Relaxed structures: WSeTe on InSe

In the stack, the two sheets are strained by up to about 3% to share a cell.

The stack (In6Se10Te4W4), relaxed in r2SCAN+rVV10:
24
Lattice="6.8944 0 0 -3.4472 5.9707 0 0 0 26.5366" pbc="T T F"
Se 2.298 0 6.991
Se -1.149 1.99 6.99
Se 2.298 3.981 6.99
In 0 0 8.278
In 3.448 1.99 8.278
In 0 3.981 8.278
In 0 0 11.059
In 3.448 1.991 11.055
In 0 3.98 11.058
Se 2.3 0.005 12.348
Se 5.742 1.991 12.353
Se 2.299 3.976 12.351
Te 0.315 2.161 16.073
Te 3.756 2.16 16.07
Te -1.415 5.14 16.08
Te 2.033 5.15 16.076
W 0.31 0.171 17.923
W 3.756 0.171 17.923
W -1.414 3.153 17.922
W 2.034 3.156 17.922
Se 0.31 2.16 19.527
Se 3.756 2.16 19.526
Se -1.414 5.145 19.527
Se 2.033 5.146 19.527
